Relaxed structures: Co on GaSb(110)

The contact is strained to fit the semiconductor's face, in one or more orientations, and the learned potential PET-MAD chose the terminations. DFT then relaxed each cell, with the semiconductor's middle held.

A periodic cell with two interfaces (Co66Ga28Sb24), relaxed in r2SCAN:
118
Lattice="4.3361 6.1322 0 -4.3361 6.1322 0 -1.6474 3.6766 39.7736" pbc="T T T"
Ga 0 6.132 1.084
Sb -2.168 7.665 1.084
Sb 2.168 7.665 1.084
Ga 0 12.264 1.084
Sb 0 4.599 3.252
Ga -2.168 9.198 3.252
Ga 2.168 9.198 3.252
Sb 0 10.731 3.252
Ga 0 6.132 5.42
Sb -2.168 7.665 5.42
Sb 2.168 7.665 5.42
Ga 0 12.264 5.42
Ga -2.257 9.267 7.521
Sb -0.081 4.662 7.577
Ga 2.23 9.064 7.61
Sb 0.032 10.609 7.559
Sb -3.092 7.829 9.64
Ga -1.369 2.329 9.918
Sb 0.102 7.794 10.01
Ga 0.674 11.235 10.02
Ga -0.699 5.087 10.165
Ga 2.133 5.08 11.571
Co -2.242 3.845 11.718
Co -2.26 6.347 11.756
Co -2.087 8.805 11.778
Co 2.103 7.46 11.893
Co 0.121 3.83 12.137
Co -4.267 7.594 12.123
Co 0.088 6.297 12.181
Co 0.149 8.814 12.318
Co 0.035 11.198 12.254
Co -1.328 2.648 13.726
Co -1.343 5.069 13.692
Co -1.318 7.538 13.731
Co -1.337 10.006 13.817
Co -1.319 12.451 13.793
Co 0.974 5.089 14.127
Co -3.324 6.331 14.096
Co -3.334 8.766 14.103
Co 1 7.531 14.155
Co 1.026 10.004 14.192
Co -0.393 3.858 15.661
Co -0.397 6.309 15.67
Co -4.732 7.547 15.684
Co -0.399 8.766 15.694
Co -0.382 11.228 15.708
Co -2.404 5.102 16.071
Co 1.923 6.306 16.079
Co -2.421 7.543 16.058
Co 1.926 8.766 16.078
Co -2.416 9.991 16.076
Co 0.529 5.087 17.619
Co -3.805 6.322 17.624
Co 0.522 7.539 17.631
Co -3.808 8.772 17.631
Co 0.526 9.994 17.631
Co -1.491 3.865 18.005
Co -1.495 6.318 18.013
Co 2.849 7.541 18.001
Co -1.488 8.768 18.005
Co -1.497 11.22 18.013
Co -2.894 5.083 19.572
Co 1.441 6.323 19.566
Co -2.885 7.542 19.584
Co 1.46 8.767 19.553
Co -2.881 9.997 19.586
Co -0.566 2.642 19.935
Co -0.565 5.094 19.933
Co -0.569 9.992 19.947
Co -0.57 12.447 19.924
Co -0.573 7.548 19.952
Co -1.938 3.852 21.53
Co -1.926 6.286 21.5
Co 2.382 7.558 21.521
Co -1.923 11.248 21.516
Co -2.009 8.774 21.565
Co -3.999 7.543 21.845
Co 0.343 8.778 21.836
Co 0.345 3.877 21.859
Co 0.369 6.331 21.882
Co 0.352 11.217 21.886
Co -1.012 7.553 23.425
Co -1.029 9.938 23.499
Co -0.944 4.937 23.629
Co -0.974 12.697 23.619
Co 1.338 9.975 23.741
Ga -2.945 6.321 23.835
Co 1.323 7.658 23.778
Co -3.426 8.771 23.825
Ga -2.928 11.255 23.864
Sb -1.202 2.713 25.215
Ga -0.191 11.192 25.374
Ga -0.081 6.469 25.493
Sb -1.722 8.674 25.714
Ga -1.561 3.575 27.767
Sb 0.464 5.316 27.854
Sb 0.587 11.275 27.897
Ga -1.67 9.937 28.078
Ga -3.841 6.744 30.036
Ga 0.485 6.79 30.037
Sb -1.653 14.402 29.994
Sb -1.702 8.278 30.105
Ga -1.64 3.663 32.173
Ga -1.663 9.832 32.227
Sb 0.522 11.334 32.182
Sb -3.829 11.364 32.181
Ga -3.815 6.743 34.354
Ga 0.521 6.743 34.354
Sb -1.647 8.276 34.354
Sb -1.647 14.408 34.354
Ga -1.647 3.677 36.522
Ga -1.647 9.809 36.522
Sb -3.815 11.342 36.522
Sb 0.521 11.342 36.522
Ga -3.815 6.743 38.69
Ga 0.521 6.743 38.69
Sb -1.647 8.276 38.69
Sb -1.647 14.408 38.69

A periodic cell with two interfaces (Co130Ga50Sb49), relaxed in r2SCAN:
229
Lattice="8.6722 6.1322 0 -8.6722 6.1322 0 5.024 1.0985 39.202" pbc="T T T"
Sb 2.168 1.533 1.084
Ga -4.336 6.132 1.084
Ga 0 6.132 1.084
Ga 4.336 6.132 1.084
Ga 8.672 6.132 1.084
Sb -2.168 7.665 1.084
Sb 2.168 7.665 1.084
Sb 6.504 7.665 1.084
Ga -2.168 3.066 3.252
Ga 2.168 3.066 3.252
Sb -4.336 4.599 3.252
Sb 0 4.599 3.252
Sb 4.336 4.599 3.252
Ga -2.168 9.198 3.252
Ga 2.168 9.198 3.252
Sb 0 10.731 3.252
Sb 2.168 1.533 5.42
Ga -4.336 6.132 5.42
Ga 0 6.132 5.42
Ga 4.336 6.132 5.42
Ga 8.672 6.132 5.42
Sb -2.168 7.665 5.42
Sb 2.168 7.665 5.42
Sb 6.504 7.665 5.42
Ga 2.232 3.095 7.542
Sb -0.021 4.479 7.485
Ga -2.245 3.016 7.636
Sb -4.374 4.633 7.59
Sb 4.388 4.597 7.572
Ga -2.115 9.216 7.602
Ga 2.145 9.198 7.604
Sb 0.014 10.778 7.62
Ga 8.634 6.546 9.473
Ga 4.412 6.223 9.643
Ga 0.026 5.812 9.733
Ga -4.556 6.32 9.674
Sb -2.055 7.522 9.715
Sb 2.094 7.526 9.706
Sb 2.098 1.934 9.926
Sb 6.42 7.899 9.977
Sb 4.28 10.379 11.507
Sb -0.467 4.182 11.925
Sb 9.095 5.772 12.013
Sb 4.273 4.968 12.056
Co -5.651 6.627 12.116
Ga 2.165 8.569 12.136
Ga -3.36 7.441 12.185
Ga -0.702 8.036 12.172
Ga 1.897 2.479 13.299
Ga 5.852 7.456 13.376
Co 1.076 6.5 13.525
Co 2.578 10.752 13.507
Co 4.214 2.948 13.582
Co -3.652 5.329 13.641
Co -1.316 5.901 13.607
Co 8.221 8.029 13.586
Co -2.124 9.589 13.571
Co 0.253 9.979 13.556
Co 3.454 6.888 13.665
Co -2.032 3.625 14.279
Co 0.428 4.19 14.346
Co 2.728 4.721 14.31
Co 7.565 5.763 14.309
Co 4.281 9.163 14.293
Co 5.231 5.266 14.411
Co 9.915 6.39 14.398
Co -5.144 6.962 14.421
Co -2.78 7.519 14.52
Co 1.941 8.566 14.522
Co -0.44 7.996 14.583
Co 6.976 7.732 15.719
Co 3.785 11.069 15.713
Co 0.685 2.187 15.753
Co 3.028 2.739 15.787
Co 5.384 3.309 15.807
Co -2.492 5.497 15.8
Co -0.121 6.023 15.791
Co 2.225 6.598 15.785
Co 4.608 7.199 15.78
Co -0.939 9.975 15.792
Co 1.416 10.532 15.785
Co -0.902 3.847 16.501
Co 3.842 4.998 16.521
Co 8.559 6.113 16.535
Co 5.412 9.456 16.494
Co 1.479 4.41 16.557
Co 6.218 5.566 16.573
Co -6.418 6.629 16.583
Co -4.067 7.204 16.586
Co -1.698 7.754 16.629
Co 0.687 8.326 16.626
Co 3.075 8.886 16.564
Co -3.69 5.227 17.937
Co -1.31 5.775 17.949
Co 3.422 6.91 17.938
Co 8.153 8.023 17.916
Co 2.624 10.803 17.943
Co 1.849 2.434 17.963
Co 4.205 3.004 17.96
Co 6.564 3.571 17.971
Co 1.05 6.343 17.96
Co 5.787 7.478 17.951
Co 0.259 10.261 17.959
Co 0.275 4.13 18.706
Co 2.649 4.704 18.71
Co 5.006 5.279 18.729
Co 7.376 5.837 18.734
Co 9.73 6.379 18.737
Co 4.227 9.17 18.725
Co 6.58 9.725 18.706
Co -5.25 6.93 18.753
Co -2.89 7.491 18.757
Co -0.52 8.063 18.759
Co 1.861 8.616 18.752
Co 0.649 2.164 20.122
Co 3.018 2.733 20.132
Co 5.38 3.298 20.145
Co -2.51 5.509 20.116
Co -0.147 6.073 20.103
Co 2.236 6.631 20.11
Co 4.598 7.202 20.126
Co 6.958 7.75 20.125
Co -0.932 9.997 20.14
Co 1.443 10.545 20.132
Co 3.805 11.081 20.128
Co -0.91 3.86 20.892
Co 1.444 4.426 20.873
Co 3.815 4.995 20.904
Co 6.181 5.552 20.919
Co 8.547 6.115 20.917
Co 10.908 6.642 20.927
Co -4.079 7.221 20.923
Co -1.712 7.772 20.914
Co 0.648 8.336 20.895
Co 3.028 8.897 20.921
Co 5.405 9.437 20.915
Co 1.036 6.369 22.23
Co 1.803 2.45 22.286
Co 4.196 3.018 22.336
Co 6.557 3.595 22.333
Co -1.339 5.784 22.269
Co 3.432 6.95 22.309
Co 5.762 7.466 22.335
Co 8.108 8.037 22.319
Co 0.257 10.289 22.292
Co 2.614 10.825 22.337
Co 4.963 11.365 22.287
Co 2.619 4.702 23.025
Co 0.282 4.137 23.081
Co 4.971 5.251 23.1
Co 7.343 5.811 23.091
Co 9.733 6.41 23.136
Co -5.267 6.95 23.114
Co -2.906 7.472 23.07
Co -0.563 8.035 23.067
Co 1.802 8.597 23.051
Co 4.229 9.189 23.115
Co 6.588 9.716 23.12
Co -0.124 6.088 24.335
Co 2.19 6.597 24.33
Co 2.906 2.801 24.417
Co -2.516 5.553 24.385
Co 5.403 3.246 24.484
Co 6.826 7.774 24.544
Co 9.185 8.373 24.487
Co -0.763 9.909 24.457
Co 1.49 10.538 24.488
Co 3.865 11.201 24.475
Co 4.548 7.146 24.564
Co 2.997 8.814 25.1
Co 3.804 4.962 25.239
Co 6.208 5.37 25.216
Co -0.949 4.069 25.348
Co 1.454 4.495 25.346
Co -4.187 7.353 25.284
Co 0.626 8.166 25.328
Ga 8.485 6.031 25.38
Co 10.84 6.643 25.408
Co -1.747 7.575 25.365
Co 5.371 9.554 25.397
Sb 6.925 3.48 26.819
Ga -3.035 5.849 26.798
Ga -0.211 6.073 26.786
Sb 2.952 10.571 26.827
Sb 2.645 6.969 26.857
Sb 2.932 2.705 27.014
Ga 5.491 6.772 26.951
Ga 9.4 7.293 27.406
Sb 7.19 8.844 27.427
Ga 2.84 4.17 29.357
Sb 0.567 5.616 29.374
Sb 5.032 5.725 29.419
Ga 7.191 4.209 29.45
Sb 5.131 11.905 29.474
Sb 9.336 5.771 29.567
Ga 2.895 10.514 29.562
Ga 7.123 10.222 29.7
Sb 2.87 2.672 31.575
Ga 0.687 7.189 31.553
Ga 4.977 7.2 31.616
Ga -3.617 7.304 31.647
Sb -1.438 8.775 31.588
Sb 2.839 8.756 31.56
Ga 9.384 7.277 31.696
Sb 7.162 8.664 31.749
Ga 2.856 4.165 33.782
Ga 7.192 4.165 33.782
Sb 0.688 5.698 33.782
Sb 5.024 5.698 33.782
Sb 9.36 5.698 33.782
Ga 2.856 10.297 33.782
Ga 7.192 10.297 33.782
Sb 5.024 11.83 33.782
Sb 2.856 2.631 35.95
Ga -3.648 7.231 35.95
Ga 0.688 7.231 35.95
Ga 5.024 7.231 35.95
Ga 9.36 7.231 35.95
Sb -1.48 8.764 35.95
Sb 2.856 8.764 35.95
Sb 7.192 8.764 35.95
Ga 2.856 4.165 38.118
Ga 7.192 4.165 38.118
Sb 0.688 5.698 38.118
Sb 5.024 5.698 38.118
Sb 9.36 5.698 38.118
Ga 2.856 10.297 38.118
Ga 7.192 10.297 38.118
Sb 5.024 11.83 38.118

A periodic cell with two interfaces (Co157Ga55Sb52), relaxed in r2SCAN:
264
Lattice="8.6722 0 0 0 12.2643 0 -1.3793 5.8379 44.2733" pbc="T T T"
Sb 2.168 1.533 1.084
Sb 6.504 1.533 1.084
Ga 0 6.132 1.084
Ga 4.336 6.132 1.084
Sb 2.168 7.665 1.084
Sb 6.504 7.665 1.084
Ga 0 12.264 1.084
Ga 4.336 12.264 1.084
Ga 2.168 3.066 3.252
Ga 6.504 3.066 3.252
Sb 0 4.599 3.252
Sb 4.336 4.599 3.252
Ga 2.168 9.198 3.252
Ga 6.504 9.198 3.252
Sb 0 10.731 3.252
Sb 4.336 10.731 3.252
Sb 2.168 1.533 5.42
Sb 6.504 1.533 5.42
Ga 0 6.132 5.42
Ga 4.336 6.132 5.42
Sb 2.168 7.665 5.42
Sb 6.504 7.665 5.42
Ga 0 12.264 5.42
Ga 4.336 12.264 5.42
Ga 2.248 3.147 7.536
Ga 6.521 3.03 7.617
Sb 0.016 4.593 7.582
Sb 4.42 4.66 7.601
Ga 6.554 9.145 7.609
Ga 2.23 9.19 7.594
Sb 0.027 10.696 7.566
Sb 4.418 10.703 7.571
Sb 2.269 1.402 9.503
Ga -0.038 12.383 9.596
Ga 0.045 6.151 9.748
Ga 4.559 12.336 9.655
Sb 2.259 7.62 9.76
Sb 6.575 1.76 9.916
Ga 4.449 6.063 9.903
Sb 6.589 7.716 9.875
Ga 2.437 2.897 11.61
Ga 2.153 9.498 11.611
Sb 4.764 4.122 11.759
Sb 0.284 4.401 11.807
Sb 4.491 10.742 11.819
Ga 6.859 9.51 11.871
Sb 0.23 11.267 11.953
Sb 1.884 13.684 13.834
Ga 7.436 3.857 13.936
Sb 6.393 6.526 13.916
Sb 1.743 8.134 13.931
Sb 6.604 13.452 13.89
Ga 1.404 5.385 14.01
Ga 4.103 12.09 14.031
Ga 3.984 5.195 14.053
Ga 7.652 8.972 14.153
Ga 0.621 11.286 15.791
Co 2.809 2.721 16.032
Co 7.104 2.701 16.047
Co 0.618 3.932 16.011
Co 7.159 5.153 16.038
Co 2.853 10.048 16.026
Co 2.784 12.48 16.045
Co 0.576 13.74 16.043
Co 4.933 13.698 15.992
Co 4.968 3.879 16.089
Co 2.757 5.123 16.08
Co 4.955 6.369 16.083
Co 0.648 6.461 16.095
Co 2.872 7.605 16.146
Co 4.997 8.824 16.125
Co 0.595 8.881 16.108
Co 5.013 11.241 16.135
Co 7.143 12.463 16.146
Co 7.12 7.62 16.156
Co 7.116 10.106 16.195
Co -0.116 2.693 17.995
Co 4.218 2.682 18.003
Co 2.045 3.906 18.015
Co 6.41 3.924 18.014
Co -0.093 5.15 17.994
Co 4.217 5.134 18.02
Co 2.064 6.362 18.043
Co 6.403 6.355 18.035
Co 2.063 8.81 18.041
Co 4.21 10.035 18.023
Co 2.059 11.265 18.025
Co 4.21 12.502 18.015
Co 2.059 13.743 17.983
Co 6.377 13.742 18.008
Co -0.105 7.61 18.069
Co 4.25 7.58 18.072
Co 6.392 8.829 18.087
Co -0.094 10.076 18.102
Co 6.356 11.297 18.128
Co -0.092 12.485 18.064
Co 2.821 2.687 20.086
Co 7.153 2.686 20.09
Co 0.65 3.917 20.089
Co 4.989 3.913 20.089
Co 2.821 5.136 20.101
Co 7.159 5.139 20.1
Co 0.648 6.361 20.11
Co 4.988 6.361 20.11
Co 2.816 7.595 20.109
Co 7.149 7.589 20.117
Co 0.653 8.821 20.107
Co 4.987 8.826 20.124
Co 2.815 10.048 20.086
Co 7.168 10.045 20.124
Co 4.978 11.27 20.116
Co 2.81 12.504 20.069
Co 7.168 12.508 20.092
Co 0.653 13.734 20.072
Co 4.99 13.722 20.087
Co 0.658 11.278 20.157
Co -0.087 14.954 22.049
Co 2.08 3.911 22.053
Co 6.417 3.911 22.053
Co -0.087 5.137 22.075
Co 4.248 5.136 22.068
Co 2.083 6.362 22.066
Co 6.419 6.364 22.073
Co -0.086 7.594 22.063
Co 4.249 7.587 22.065
Co 2.088 8.822 22.072
Co 6.418 8.823 22.077
Co -0.08 10.049 22.088
Co 4.245 10.047 22.084
Co 2.096 11.279 22.064
Co 6.417 11.281 22.061
Co -0.084 12.508 22.07
Co 4.242 12.508 22.058
Co 2.081 13.73 22.059
Co 6.413 13.73 22.063
Co 4.248 14.954 22.052
Co 0.677 3.913 24.122
Co 5.007 3.912 24.134
Co 2.835 5.14 24.13
Co 7.165 5.139 24.123
Co 0.668 6.371 24.124
Co 5 6.367 24.135
Co 2.831 7.593 24.135
Co 7.17 7.594 24.133
Co 0.663 8.817 24.134
Co 5 8.815 24.121
Co 2.826 10.046 24.131
Co 7.168 10.05 24.125
Co 0.673 11.277 24.119
Co 5.003 11.28 24.116
Co 2.835 12.504 24.13
Co 7.177 12.497 24.129
Co 0.672 13.731 24.131
Co 5 13.727 24.127
Co 2.844 14.957 24.132
Co 7.179 14.953 24.125
Co -0.075 5.137 26.043
Co 4.265 10.05 26.032
Co 2.099 3.91 26.121
Co 6.433 3.913 26.105
Co 4.268 5.14 26.093
Co 2.09 6.364 26.096
Co 6.431 6.364 26.098
Co -0.079 7.59 26.114
Co 4.258 7.592 26.115
Co 2.089 8.826 26.104
Co 6.421 8.823 26.088
Co -0.077 10.054 26.073
Co 2.096 11.281 26.11
Co 6.428 11.275 26.11
Co -0.068 12.502 26.09
Co 4.269 12.504 26.105
Co 2.102 13.734 26.091
Co 6.435 13.726 26.075
Co -0.067 14.958 26.106
Co 4.27 14.951 26.103
Co 0.676 3.947 28.13
Co 7.174 5.148 28.143
Co 0.644 6.359 28.133
Co 2.806 7.587 28.146
Co 7.14 7.613 28.148
Co 4.98 8.83 28.139
Co 2.844 10.046 28.102
Co 4.994 11.263 28.117
Co 7.193 14.936 28.134
Co 5.006 3.912 28.19
Co 2.871 5.157 28.169
Co 4.998 6.372 28.178
Co 0.64 8.818 28.157
Co 7.184 10.036 28.154
Co 0.677 11.257 28.169
Co 2.836 12.511 28.164
Co 7.195 12.494 28.153
Co 0.688 13.714 28.158
Co 5.026 13.723 28.205
Co 2.875 14.959 28.194
Co 6.417 11.241 30.048
Co 2.069 6.356 30.103
Co 6.44 6.385 30.107
Co -0.118 7.61 30.083
Co 4.197 7.585 30.09
Co 2.04 8.863 30.08
Co 2.098 11.234 30.093
Co -0.034 12.501 30.129
Co 4.276 12.488 30.134
Co 6.516 13.733 30.127
Co 2.126 13.767 30.104
Co -0.017 14.975 30.058
Co 6.466 16.142 30.104
Co 2.133 16.162 30.128
Co 4.297 5.104 30.166
Co 6.39 8.826 30.157
Co -0.133 10.056 30.152
Co 4.334 14.939 30.199
Ga -0.068 5.13 30.393
Ga 4.231 10.039 30.353
Ga 7.494 11.784 32.148
Ga 6.182 5.014 32.161
Ga 3.179 5.746 32.215
Sb 1.203 7.768 32.21
Ga 0.453 13.909 32.171
Sb 5.464 7.584 32.326
Sb 2.675 12.247 32.342
Sb 5.289 13.568 32.407
Ga 0.627 15.012 34.344
Sb 2.826 16.581 34.449
Sb 7.429 10.541 34.499
Sb 7.162 16.586 34.528
Ga 0.86 8.941 34.594
Ga 5.291 9.002 34.589
Sb 3.049 10.426 34.595
Ga 4.999 15.079 34.641
Sb 0.793 13.584 36.625
Ga 2.928 5.806 36.652
Ga 7.237 5.863 36.69
Sb 0.772 7.347 36.693
Sb 5.086 7.385 36.682
Ga 2.929 12.003 36.724
Ga 7.341 12.018 36.713
Sb 5.114 13.473 36.719
Ga 0.789 8.904 38.853
Ga 5.125 8.904 38.853
Sb 2.957 10.437 38.853
Sb 7.293 10.437 38.853
Ga 0.789 15.036 38.853
Ga 5.125 15.036 38.853
Sb 2.957 16.569 38.853
Sb 7.293 16.569 38.853
Ga 2.957 5.838 41.021
Ga 7.293 5.838 41.021
Sb 0.789 7.371 41.021
Sb 5.125 7.371 41.021
Ga 2.957 11.97 41.021
Ga 7.293 11.97 41.021
Sb 0.789 13.503 41.021
Sb 5.125 13.503 41.021
Ga 0.789 8.904 43.189
Ga 5.125 8.904 43.189
Sb 2.957 10.437 43.189
Sb 7.293 10.437 43.189
Ga 0.789 15.036 43.189
Ga 5.125 15.036 43.189
Sb 2.957 16.569 43.189
Sb 7.293 16.569 43.189
